Relaxed structures from a DFT study of the 180° domain wall on (010) in polar orthorhombic (Pca21) Hf0.875Ti0.125O2

They can include metastable forms and reference structures, such as a clean host or a free molecule. Learned potentials proposed many of the starting structures, and made any amorphous part.

The alloy with the wall at one place (63 Hf, 144 O and 9 Ti atoms), relaxed in r2SCAN+rVV10:
216
Lattice="5.0148 5.2116 -0.0026 -5.0148 5.2116 -0.0029 0.001 -0.0236 45.0668" pbc="T T T"
O -3.725 6.202 0.007
O -1.275 1.618 0.077
O -1.281 6.807 0.058
O 1.367 8.872 0.19
O 1.377 3.602 0.315
Hf -2.358 5.178 1.179
Hf 2.534 5.191 1.189
Hf 0.141 7.605 1.278
Hf 0.198 2.318 1.351
O -0.61 5.741 2.178
O 4.349 5.733 2.201
O 1.801 6.885 2.271
O -3.126 6.911 2.421
O -0.821 3.235 2.796
O -3.292 4.288 2.809
O 1.811 4.273 2.897
O -0.825 8.367 2.875
Hf -2.511 2.628 3.893
Ti 2.544 2.654 3.881
Hf 0.043 4.912 3.865
Hf 0.003 10.122 3.882
O 3.774 6.48 4.838
O -3.759 6.247 4.892
O 1.251 6.256 4.877
O -1.272 6.514 4.856
O 1.314 3.61 5.185
O -1.209 3.879 5.235
O 1.271 8.878 5.238
O -1.24 9.072 5.234
Hf 0.03 2.3 6.206
Hf -2.497 5.242 6.208
Hf 2.513 5.222 6.225
Hf -0.005 7.525 6.22
O 4.307 5.782 7.203
O -3.19 6.98 7.209
O 1.849 7.02 7.154
O -0.648 5.744 7.286
O -0.657 3.201 7.914
O -3.236 4.391 7.886
O 1.721 4.403 7.901
O -0.743 8.395 7.883
Ti -0.01 4.883 8.833
Hf -2.51 2.647 8.856
Hf 2.476 2.64 8.9
Hf -0.008 10.12 8.886
O 1.178 6.243 9.776
O -1.289 6.475 9.838
O 3.726 6.48 9.84
O -3.783 6.286 9.895
O 1.228 3.688 10.237
O -1.234 3.912 10.174
O 1.253 8.867 10.232
O -1.27 9.078 10.237
Hf -0.028 2.317 11.2
Hf -2.499 5.226 11.214
Hf 2.448 5.236 11.168
Hf -0.051 7.495 11.191
O -0.683 5.732 12.158
O 4.287 5.769 12.16
O 1.752 6.958 12.174
O -3.185 7.027 12.276
O -0.784 3.166 12.855
O 1.819 4.347 12.884
O -3.282 4.367 12.866
O -0.799 8.339 12.914
Ti 2.468 2.674 13.819
Hf 0 4.883 13.861
Hf 2.448 7.837 13.85
Hf -0.104 10.109 13.862
O -3.834 6.26 14.806
O -1.34 6.517 14.76
O 3.688 6.456 14.814
O 1.229 6.218 14.882
O 1.236 3.587 15.109
O -1.288 3.863 15.21
O 1.192 8.873 15.198
O 3.655 3.903 15.273
Hf -0.038 2.292 16.121
Hf -2.565 5.257 16.119
Hf -0.065 7.506 16.144
Ti 2.496 5.273 16.19
O -0.765 5.775 17.128
O 4.199 5.755 17.145
O 1.805 6.956 17.124
O -3.276 6.964 17.161
O 1.825 4.405 17.704
O -3.224 4.37 17.832
O -0.683 3.153 17.855
O -0.682 8.347 17.875
Hf -2.502 2.626 18.798
Hf 2.506 2.625 18.797
Hf -0.013 4.929 18.793
Hf -0.006 10.127 18.8
O -3.772 6.279 19.795
O 1.258 6.276 19.792
O -1.262 6.481 19.797
O -1.247 1.285 19.877
O 1.263 3.685 20.119
O -1.24 3.905 20.181
O 1.263 8.874 20.175
O -1.244 9.109 20.197
Hf -2.543 5.235 21.141
Hf 0.001 2.358 21.191
Hf 2.5 5.252 21.155
Hf -0.017 7.543 21.17
O -3.249 6.979 22.137
O -0.825 5.836 22.198
O 1.723 6.934 22.211
O 4.259 5.796 22.33
O 1.705 4.337 22.747
O -0.786 3.174 22.835
O -3.333 4.362 22.805
O -0.716 8.382 22.849
Ti 0.097 10.126 23.725
Hf 2.491 2.647 23.803
Hf 0.047 5.005 23.784
Hf 2.473 7.834 23.885
O -3.961 6.217 24.806
O 3.722 4.244 24.95
O 1.119 6.315 24.928
O -1.372 4.199 25.006
O 1.195 3.615 25.071
O 1.176 8.855 25.13
O -1.46 6.72 25.151
O -1.486 1.591 25.304
Hf -2.717 5.211 26.201
Hf 2.397 5.215 26.245
Hf -0.226 2.814 26.328
Hf -0.255 7.959 26.277
O 3.097 3.457 27.24
O -1.872 3.536 27.341
O 0.624 4.607 27.25
O -4.456 4.635 27.372
O -1.773 6.126 27.783
O 0.762 7.162 27.814
O 0.697 1.905 27.865
O 3.269 6.058 27.905
Ti -0.069 0.252 28.87
Hf 2.411 2.533 28.897
Hf -0.115 5.479 28.886
Hf 2.435 7.773 28.926
O 3.713 4.175 29.812
O 1.146 3.893 29.865
O 1.172 9.138 29.873
O -1.391 4.199 29.951
O 1.173 1.213 30.225
O 1.154 6.527 30.238
O -1.355 6.754 30.224
O -1.325 1.521 30.258
Hf -0.128 2.902 31.226
Ti -2.662 5.142 31.211
Hf 2.436 5.168 31.178
Hf -0.085 8.115 31.179
O -1.952 3.446 32.193
O 3.124 3.43 32.175
O 0.628 4.634 32.207
O -4.363 4.655 32.188
O -1.991 5.984 32.777
O 0.545 2.048 32.917
O 3.092 6.027 32.89
O 0.55 7.242 32.901
Hf 2.374 2.566 33.837
Hf -0.146 5.477 33.849
Hf -0.117 0.27 33.865
Hf 2.368 7.765 33.861
O 1.117 3.924 34.845
O 3.624 4.114 34.836
O -1.4 4.114 34.893
O 1.117 9.131 34.85
O 1.118 1.326 35.24
O 1.1 6.52 35.232
O -1.407 6.723 35.182
O -1.4 1.511 35.258
Hf -0.127 2.874 36.209
Hf -2.658 5.167 36.223
Hf 2.377 5.166 36.202
Hf -0.132 8.082 36.207
O 3.086 3.423 37.198
O 0.565 4.622 37.195
O -4.489 4.659 37.154
O -1.986 3.379 37.301
O 0.599 2.027 37.886
O -1.889 6.041 37.864
O 3.03 6.043 37.917
O 0.648 7.266 37.906
Ti 2.378 7.743 38.828
Hf -0.14 0.289 38.863
Hf 2.385 2.562 38.885
Hf -0.094 5.499 38.884
O -1.331 4.128 39.836
O 1.198 9.086 39.784
O 1.149 3.917 39.914
O 3.665 4.132 39.862
O 1.114 1.29 40.234
O -1.41 1.574 40.161
O 1.134 6.522 40.249
O -1.372 6.744 40.21
Hf -0.131 2.854 41.235
Hf -2.578 5.14 41.154
Hf 2.407 5.175 41.203
Hf -0.066 8.073 41.202
O -1.888 3.434 42.185
O 3.178 3.479 42.244
O -4.311 4.582 42.206
O 0.646 4.623 42.356
O -1.8 6.065 42.801
O 3.214 6.079 42.792
O 0.656 2.031 42.901
O 0.619 7.256 42.899
Ti -0.221 5.516 43.745
Hf -0.145 0.196 43.813
Hf 2.433 2.569 43.905
Hf 2.439 7.76 43.871
O -1.197 4.218 44.76
O 3.781 4.111 44.931
O 1.208 6.149 44.973

The alloy with the wall at one place (63 Hf, 144 O and 9 Ti atoms), relaxed in r2SCAN+rVV10:
216
Lattice="5.0148 5.2116 0.0037 -5.0148 5.2116 0.0013 0.01 0.0219 45.071" pbc="T T T"
O -1.23 6.791 0.042
O -1.213 1.546 0.092
O 1.436 3.67 0.145
O 1.447 8.822 0.253
Hf 0.201 2.446 1.246
Hf -2.437 5.197 1.184
Hf 2.69 5.185 1.19
Hf 0.215 7.577 1.288
O -0.671 5.8 2.216
O -3.155 6.932 2.216
O 4.437 5.768 2.347
O 1.872 6.89 2.29
O -0.788 3.245 2.81
O 1.728 4.294 2.775
O -0.76 8.496 2.774
O -3.307 4.339 2.857
Hf -2.441 7.849 3.841
Ti 0.092 10.138 3.83
Hf -2.476 2.662 3.916
Hf 0.023 4.933 3.861
O -1.19 1.305 4.847
O -3.718 6.174 4.839
O 1.3 6.274 4.846
O -1.225 6.486 4.834
O -1.152 9.135 5.126
O 1.322 3.658 5.193
O -1.232 3.928 5.26
O 1.307 8.902 5.253
Hf 2.596 5.24 6.146
Hf 0.089 2.277 6.167
Ti -2.468 5.24 6.174
Hf 0.04 7.514 6.16
O -0.699 5.744 7.147
O -3.089 6.941 7.102
O 4.364 5.774 7.185
O 1.834 6.959 7.193
O -3.075 4.414 7.761
O 1.895 4.365 7.846
O -0.569 3.131 7.885
O -0.614 8.382 7.857
Hf -2.395 2.631 8.81
Hf 0.091 4.922 8.81
Hf -2.427 7.829 8.818
Hf 0.089 10.128 8.834
O -1.164 1.258 9.81
O -3.661 6.282 9.792
O -1.152 6.48 9.818
O 1.356 6.279 9.869
O 1.359 3.665 10.203
O -1.148 3.877 10.199
O 1.366 8.888 10.169
O -1.153 9.068 10.202
Hf 0.079 2.312 11.177
Hf -2.412 5.237 11.168
Hf 2.609 5.218 11.183
Hf 0.097 7.524 11.169
O 4.447 5.73 12.119
O -0.608 5.778 12.163
O -3.134 6.968 12.17
O 1.948 7.018 12.263
O 1.859 4.363 12.848
O -0.689 3.132 12.873
O -3.082 4.344 12.866
O -0.639 8.364 12.851
Ti -2.419 2.648 13.796
Hf 0.057 4.898 13.85
Hf -2.425 7.835 13.849
Hf 0.098 10.105 13.827
O -1.24 1.31 14.749
O -3.707 6.26 14.829
O 1.291 6.27 14.802
O -1.189 6.479 14.881
O 1.372 8.821 15.124
O 1.331 3.65 15.18
O -1.175 3.874 15.212
O -1.152 9.106 15.201
Hf 2.538 5.254 16.119
Hf 0.025 2.321 16.165
Hf -2.447 5.221 16.167
Hf 0.09 7.544 16.198
O 4.269 5.814 17.176
O -3.222 6.915 17.213
O 1.847 6.961 17.151
O -0.688 5.774 17.322
O -3.256 4.316 17.757
O 1.761 4.333 17.769
O -0.66 3.142 17.86
O -0.698 8.365 17.866
Ti 0.181 4.88 18.71
Hf -2.477 2.634 18.835
Hf 0.104 10.2 18.782
Hf -2.472 7.825 18.87
O 1.151 6.201 19.73
O -1.247 4.265 19.938
O -3.827 6.308 19.903
O 3.685 4.236 20.044
O 1.24 3.634 20.087
O 1.234 8.823 20.109
O -1.412 1.565 20.219
O -1.421 6.835 20.344
Hf -2.575 5.245 21.22
Hf 2.318 5.26 21.209
Hf -0.178 2.828 21.305
Hf -0.234 8.115 21.377
O -4.386 4.697 22.237
O 0.574 4.689 22.211
O -1.839 3.548 22.3
O 3.091 3.522 22.456
O 3.256 6.146 22.841
O 0.784 7.195 22.822
O 0.788 2.064 22.907
O -1.848 6.159 22.927
Hf -0.044 0.31 23.918
Ti 2.43 2.567 23.908
Hf -0.082 5.521 23.895
Hf 2.471 7.806 23.925
O 1.233 3.917 24.887
O -1.291 4.178 24.907
O 3.72 4.188 24.929
O 1.202 9.164 24.875
O -1.356 6.824 25.216
O 1.198 1.358 25.267
O -1.312 1.557 25.27
O 1.168 6.554 25.265
Hf -0.034 2.907 26.25
Hf 2.456 5.191 26.239
Hf -0.072 8.134 26.235
Hf -2.553 5.211 26.253
O -1.887 3.414 27.185
O 3.151 3.454 27.246
O -4.343 4.649 27.238
O 0.605 4.691 27.316
O 0.705 2.036 27.915
O -1.759 6.031 27.933
O 3.195 6.042 27.92
O 0.615 7.234 27.945
Hf -0.03 0.311 28.922
Ti -0.033 5.552 28.86
Hf -2.513 7.788 28.934
Hf 2.466 7.79 28.887
O -1.221 4.199 29.805
O -3.767 3.953 29.877
O 1.251 3.962 29.862
O 3.745 4.142 29.934
O 1.192 6.525 30.207
O 1.228 1.356 30.268
O -1.296 1.564 30.255
O -1.27 6.751 30.283
Hf -0.005 2.946 31.202
Hf -2.491 5.199 31.221
Hf 2.459 5.21 31.227
Hf -0.002 8.117 31.242
O -1.81 3.459 32.187
O -4.34 4.673 32.198
O 0.652 4.697 32.181
O 3.169 3.425 32.342
O 0.767 2.101 32.916
O -1.846 6.079 32.932
O 3.235 6.068 32.889
O 0.745 7.263 32.904
Ti -2.547 7.747 33.815
Hf 0.007 0.329 33.902
Hf 0.044 5.545 33.907
Hf 2.542 7.792 33.908
O 1.352 3.947 34.783
O -3.749 3.963 34.839
O -1.21 4.17 34.839
O 3.774 4.275 34.966
O 1.286 1.372 35.233
O -1.22 1.588 35.236
O -1.259 6.835 35.16
O 1.311 6.536 35.29
Hf 0.084 2.941 36.157
Hf -2.477 5.211 36.174
Ti 2.534 5.179 36.2
Hf -0.029 8.165 36.186
O 0.782 4.704 37.13
O -1.735 3.485 37.193
O 3.178 3.502 37.175
O -4.243 4.662 37.209
O 3.162 6.039 37.769
O -1.784 6.092 37.848
O 0.696 2.073 37.883
O 0.652 7.321 37.908
Hf -0.015 0.322 38.833
Hf 0.01 5.523 38.827
Hf 2.477 7.833 38.819
Hf -2.508 7.82 38.855
O 1.24 3.962 39.837
O -1.268 4.178 39.842
O 3.755 4.171 39.818
O -3.776 3.962 39.904
O 1.223 1.343 40.232
O -1.284 1.575 40.151
O 1.235 6.549 40.216
O -1.266 6.769 40.215
Hf -0.009 2.903 41.2
Hf -2.507 5.21 41.19
Hf 2.523 5.208 41.171
Hf -0.003 8.101 41.231
O -1.742 3.517 42.248
O 3.239 3.475 42.173
O 0.811 4.612 42.234
O -4.274 4.66 42.364
O -1.737 6.102 42.81
O 3.328 6.104 42.814
O 0.703 2.081 42.887
O 0.767 7.272 42.876
Ti -0.113 0.326 43.761
Hf -0.066 5.443 43.817
Hf -2.504 7.813 43.842
Hf 2.528 7.818 43.922
O 3.924 4.222 44.817
O -1.133 4.105 44.977
O -3.752 6.19 44.984
O 1.353 6.211 45.04

The alloy with the wall at one place (63 Hf, 144 O and 9 Ti atoms), relaxed in r2SCAN+rVV10:
216
Lattice="5.0148 5.2116 0 -5.0148 5.2116 0 0.0207 0.0436 45.071" pbc="T T T"
O -1.222 6.797 0.021
O -1.203 1.562 0.08
O 1.443 3.713 0.092
O 1.477 8.864 0.219
Hf 0.177 2.524 1.232
Hf 2.701 5.238 1.204
Hf -2.426 5.251 1.188
Hf 0.182 7.67 1.256
O -0.697 5.911 2.23
O -3.166 7.019 2.199
O 1.846 6.982 2.285
O -0.603 0.67 2.363
O -0.796 8.603 2.743
O -0.816 3.349 2.794
O -3.342 4.431 2.845
O 1.686 4.377 2.755
Hf 2.552 2.731 3.821
Ti 0.077 10.236 3.83
Hf -2.5 2.755 3.899
Hf 0.002 5.034 3.86
O -3.742 6.277 4.837
O 1.275 6.375 4.85
O -1.248 6.599 4.837
O -1.216 1.424 4.857
O 3.841 4.037 5.11
O 1.306 3.76 5.183
O 1.285 9.001 5.235
O -1.255 4.044 5.257
Hf 2.575 5.352 6.141
Hf 0.064 2.4 6.171
Ti -2.491 5.356 6.17
Hf 0.015 7.631 6.159
O -3.122 7.062 7.106
O -0.741 5.872 7.156
O 4.327 5.903 7.186
O 1.791 7.069 7.205
O -3.112 4.535 7.748
O 1.861 4.49 7.842
O -0.649 8.516 7.844
O -0.597 3.264 7.884
Hf 2.565 2.749 8.811
Hf -2.423 2.76 8.803
Hf 0.072 5.065 8.81
Hf 0.061 10.261 8.829
O -1.198 1.401 9.816
O -3.692 6.414 9.802
O -1.176 6.638 9.835
O 1.325 6.403 9.905
O 1.339 3.789 10.207
O -1.175 4.039 10.185
O 3.835 4.018 10.193
O 1.342 9.01 10.155
Hf 0.035 2.462 11.16
Hf 2.566 5.343 11.214
Hf -2.444 5.379 11.17
Hf 0.062 7.684 11.191
O 1.748 1.867 12.227
O 4.327 5.943 12.168
O -0.727 5.99 12.235
O 1.808 7.116 12.37
O -0.749 3.349 12.811
O -3.187 4.512 12.813
O -0.748 8.551 12.807
O 1.784 4.526 12.874
Ti -2.345 2.837 13.743
Hf 2.565 2.719 13.844
Hf 0.07 10.287 13.815
Hf 0.064 5.142 13.892
O -1.426 1.54 14.87
O -1.36 6.671 15.033
O 1.293 8.768 14.971
O 1.205 3.6 15.112
O -1.263 4.146 15.062
O 3.759 4.156 15.083
O -3.902 6.279 15.11
O 1.061 6.217 15.313
Hf -0.198 2.577 16.23
Hf 2.363 5.025 16.324
Hf -2.62 5.078 16.283
Hf -0.056 7.831 16.251
O -1.875 3.263 17.237
O -1.805 8.487 17.297
O 0.707 9.592 17.277
O 0.659 4.415 17.465
O 0.826 1.757 17.808
O 3.358 5.972 17.781
O -1.662 5.88 17.887
O 0.724 6.981 17.929
Hf -0.008 0.103 18.91
Ti -0.025 5.333 18.883
Hf -2.519 7.613 18.927
Hf 2.467 7.626 18.91
O -1.227 4.033 19.843
O 1.258 3.73 19.941
O 3.74 3.991 19.943
O 1.248 8.966 19.91
O -1.299 1.384 20.242
O 1.188 6.324 20.225
O -3.804 6.36 20.254
O -1.293 6.591 20.297
Hf -0.012 2.746 21.243
Hf -2.498 5.038 21.24
Hf 2.452 5.025 21.262
Hf -0.023 7.938 21.255
O -1.815 3.298 22.216
O 0.643 4.519 22.228
O 0.675 9.713 22.216
O -1.862 8.459 22.356
O 0.772 1.932 22.946
O 3.237 5.91 22.911
O 0.74 7.101 22.912
O -1.854 5.924 22.961
Hf 0.028 0.155 23.915
Hf -0.012 5.386 23.915
Ti -2.529 7.607 23.88
Hf 2.524 7.645 23.917
O 1.303 3.78 24.88
O -1.23 4.007 24.878
O 3.782 4.012 24.89
O 1.274 9.027 24.87
O -1.292 6.66 25.213
O -1.243 1.393 25.272
O -3.749 6.425 25.267
O 1.24 6.414 25.288
Hf 0.03 2.762 26.232
Hf 2.531 5.038 26.227
Hf -2.486 5.062 26.244
Hf -0.009 7.99 26.222
O -1.827 3.272 27.173
O -4.292 4.514 27.226
O -1.802 8.523 27.232
O 0.659 4.557 27.302
O 0.757 1.907 27.908
O -1.712 5.896 27.93
O 3.24 5.904 27.915
O 0.661 7.104 27.946
Ti 0.022 5.421 28.846
Hf 0.022 0.185 28.911
Hf -2.461 7.661 28.927
Hf 2.515 7.662 28.877
O -1.172 4.077 29.798
O 1.302 3.845 29.852
O 3.793 4.021 29.927
O 1.299 9.046 29.87
O -1.244 1.444 30.248
O 1.242 6.408 30.205
O -3.739 6.451 30.26
O -1.222 6.633 30.28
Hf 0.042 2.836 31.19
Hf -2.443 5.085 31.215
Hf 2.509 5.096 31.224
Hf 0.046 8.004 31.231
O -1.761 3.351 32.182
O -4.297 4.566 32.192
O 0.696 4.591 32.174
O -1.799 8.532 32.34
O 0.81 1.999 32.909
O -1.807 5.975 32.927
O 3.273 5.968 32.883
O 0.787 7.163 32.901
Ti -2.511 7.645 33.807
Hf 0.047 0.234 33.893
Hf 0.086 5.448 33.898
Hf 2.58 7.698 33.901
O 1.391 3.856 34.778
O -1.174 4.084 34.837
O 1.305 9.085 34.838
O 3.814 4.197 34.97
O -1.182 1.504 35.232
O -3.693 6.495 35.229
O -1.222 6.75 35.153
O 1.348 6.447 35.287
Hf 0.121 2.861 36.15
Hf -2.439 5.13 36.174
Ti 2.572 5.105 36.201
Hf 0.002 8.086 36.18
O 0.817 4.628 37.13
O -1.694 3.412 37.196
O 3.217 3.431 37.177
O -4.205 4.586 37.213
O -1.751 6.026 37.845
O 3.195 5.971 37.765
O 0.731 2.002 37.881
O 0.688 7.251 37.905
Hf 0.015 0.257 38.83
Hf 0.041 5.458 38.822
Hf 2.503 7.773 38.817
Hf -2.48 7.757 38.853
O 1.27 3.906 39.839
O -1.242 4.126 39.845
O 3.78 4.117 39.825
O 1.267 9.117 39.909
O -1.258 1.52 40.154
O -3.767 6.497 40.23
O 1.259 6.491 40.215
O -1.24 6.716 40.216
Hf 0.013 2.858 41.189
Hf -2.481 5.165 41.2
Hf 2.548 5.162 41.181
Hf 0.02 8.052 41.227
O 3.272 3.433 42.185
O -1.713 3.469 42.248
O 0.834 4.564 42.243
O -4.249 4.613 42.379
O -1.714 6.052 42.82
O 3.342 6.05 42.831
O 0.722 2.025 42.87
O 0.797 7.226 42.867
Ti -0.089 0.297 43.774
Hf -0.021 5.418 43.835
Hf -2.516 7.785 43.832
Hf 2.53 7.812 43.916
O 3.984 4.241 44.898
O -1.089 4.138 45.026
O -3.744 6.244 44.997
O 1.362 6.273 45.064

The alloy with the wall at one place (63 Hf, 144 O and 9 Ti atoms), relaxed in r2SCAN+rVV10:
216
Lattice="5.0148 5.2116 0 -5.0148 5.2116 0 0.0207 0.0436 45.071" pbc="T T T"
O 1.296 6.209 0.011
O -1.265 6.771 0.03
O -1.244 1.538 0.088
O 1.402 3.694 0.098
O 1.44 8.845 0.229
Hf 0.135 2.503 1.242
Hf -2.462 5.235 1.201
Hf 2.663 5.224 1.217
Hf 0.138 7.656 1.263
O -0.729 5.897 2.243
O -3.195 7.015 2.207
O 1.814 6.979 2.293
O 4.38 5.866 2.373
O -0.836 3.336 2.811
O 1.667 4.372 2.776
O -0.811 8.586 2.77
O -3.364 4.426 2.862
Hf 2.526 2.718 3.834
Ti 0.049 10.226 3.844
Hf -2.526 2.745 3.908
Hf -0.021 5.026 3.873
O -3.761 6.272 4.847
O -1.234 1.413 4.863
O 1.254 6.369 4.859
O -1.269 6.589 4.851
O 3.82 4.026 5.128
O 1.285 3.755 5.197
O 1.265 8.999 5.249
O -1.276 4.034 5.27
Hf 0.046 2.391 6.179
Hf 2.558 5.349 6.151
Ti -2.505 5.351 6.175
Hf 0 7.624 6.172
O -3.13 7.059 7.113
O -0.743 5.862 7.161
O 4.321 5.892 7.193
O 1.794 7.075 7.204
O -3.116 4.535 7.767
O -0.604 3.257 7.897
O 1.855 4.489 7.854
O -0.65 8.507 7.864
Hf 2.552 2.746 8.82
Hf -2.433 2.762 8.815
Hf 0.058 5.054 8.822
Hf 0.058 10.26 8.839
O -1.195 1.397 9.821
O -3.695 6.42 9.804
O -1.185 6.62 9.829
O 1.321 6.419 9.881
O 1.33 3.807 10.214
O -1.181 4.017 10.211
O 3.83 3.997 10.211
O 1.336 9.028 10.179
Hf 0.048 2.46 11.188
Hf -2.44 5.387 11.179
Hf 2.581 5.366 11.187
Hf 0.064 7.673 11.18
O -0.596 0.672 12.125
O -0.631 5.93 12.171
O -3.154 7.127 12.177
O 1.928 7.179 12.271
O -0.707 3.294 12.89
O -3.108 4.504 12.885
O 1.83 4.529 12.862
O -0.66 8.525 12.865
Ti -2.445 2.818 13.8
Hf 0.066 10.277 13.839
Hf 2.557 2.802 13.858
Hf 0.033 5.071 13.869
O -1.261 1.479 14.754
O -3.733 6.452 14.825
O 1.279 6.456 14.813
O -1.211 6.646 14.871
O 1.308 3.851 15.212
O -1.208 4.042 15.225
O 3.826 4.063 15.207
O 1.343 9.024 15.15
Hf 0.006 2.498 16.159
Hf -2.469 5.409 16.173
Hf 2.53 5.445 16.156
Hf 0.074 7.714 16.179
O -0.682 0.771 17.146
O 1.887 7.214 17.129
O 1.842 1.961 17.157
O -0.617 5.931 17.266
O -3.214 4.579 17.836
O -0.693 8.592 17.84
O -0.62 3.39 17.88
O 1.767 4.62 17.868
Hf -2.464 2.853 18.83
Hf 2.513 2.853 18.831
Ti 0.051 5.09 18.789
Hf 0.025 10.339 18.841
O -1.25 1.494 19.827
O 1.214 6.447 19.757
O -1.269 6.714 19.808
O -3.754 6.49 19.874
O -1.185 4.152 20.121
O 1.288 3.882 20.209
O 3.788 4.116 20.178
O 1.302 9.078 20.19
Hf -0.024 7.731 21.122
Hf 0.012 2.547 21.17
Hf -2.464 5.443 21.18
Hf 2.48 5.444 21.163
O -0.785 0.866 22.218
O -0.729 6.033 22.162
O 1.701 7.161 22.184
O 1.761 2.002 22.336
O -0.78 3.461 22.762
O -3.262 4.617 22.825
O -0.811 8.64 22.776
O 1.793 4.627 22.864
Ti 2.633 2.904 23.73
Hf -2.451 2.807 23.773
Hf 0.007 5.173 23.828
Hf 0.012 10.399 23.857
O -1.452 6.818 24.814
O -1.408 1.503 24.965
O 1.226 3.599 25
O 1.161 8.835 25.007
O -1.297 4.208 25.072
O 3.704 4.19 25.059
O 1.032 6.297 25.206
O -3.994 6.245 25.279
Hf -0.129 2.622 26.222
Hf -0.201 7.843 26.215
Hf -2.717 5.035 26.325
Hf 2.319 5.067 26.272
O -1.91 3.216 27.207
O 3.1 3.268 27.253
O 0.64 9.545 27.338
O 0.596 4.426 27.381
O -1.709 5.901 27.844
O 3.241 5.902 27.84
O 0.732 1.769 27.864
O 0.655 6.965 27.877
Ti -0.06 5.337 28.849
Hf 4.937 5.322 28.931
Hf -2.572 7.617 28.923
Hf 2.401 7.622 28.872
O -1.281 4.044 29.808
O 1.199 3.761 29.89
O 3.682 3.981 29.946
O 1.196 8.962 29.918
O 1.13 6.328 30.195
O 3.655 6.61 30.24
O -3.85 6.377 30.266
O -1.337 6.592 30.272
Hf -0.068 2.77 31.208
Hf -2.544 5.036 31.231
Hf 2.401 5.046 31.242
Hf -0.067 7.94 31.251
O -1.851 3.305 32.202
O 0.6 4.53 32.195
O 0.625 9.718 32.217
O 3.127 3.275 32.365
O 0.728 1.941 32.917
O -1.885 5.928 32.936
O 3.193 5.921 32.891
O 0.71 7.102 32.905
Ti -2.601 7.593 33.822
Hf -0.039 0.182 33.907
Hf 0 5.396 33.912
Hf 2.493 7.649 33.916
O 1.309 3.804 34.793
O -1.258 4.037 34.855
O 1.221 9.033 34.857
O 3.733 4.154 34.994
O -1.266 1.46 35.247
O -3.777 6.443 35.243
O -1.305 6.705 35.166
O 1.264 6.396 35.301
Hf 0.041 2.813 36.166
Hf -2.518 5.084 36.191
Ti 2.495 5.062 36.219
Hf -0.078 8.037 36.197
O 0.743 4.58 37.146
O -1.768 3.368 37.213
O 3.143 3.388 37.197
O -4.279 4.539 37.231
O 3.125 5.926 37.783
O 0.662 1.958 37.897
O -1.819 5.982 37.859
O 0.62 7.207 37.921
Hf -0.051 0.213 38.846
Hf -0.025 5.415 38.836
Hf 2.436 7.729 38.834
Hf -2.547 7.713 38.87
O 3.717 4.074 39.843
O 1.209 3.864 39.855
O -1.305 4.084 39.86
O 1.205 9.075 39.927
O -1.32 1.479 40.171
O 1.196 6.447 40.231
O -3.83 6.454 40.245
O -1.303 6.675 40.231
Hf -0.046 2.817 41.202
Hf -2.539 5.126 41.218
Hf 2.49 5.123 41.198
Hf -0.039 8.009 41.241
O 3.222 3.396 42.205
O -1.765 3.431 42.263
O 0.781 4.52 42.261
O -4.3 4.571 42.399
O -1.761 6.012 42.836
O 3.292 6.008 42.849
O 0.673 1.982 42.881
O 0.753 7.186 42.877
Ti -0.135 0.264 43.79
Hf -2.571 7.747 43.845
Hf -0.062 5.388 43.852
Hf 2.48 7.782 43.93
O 3.953 4.213 44.932
O -3.788 6.221 45.015
O -1.126 4.112 45.05
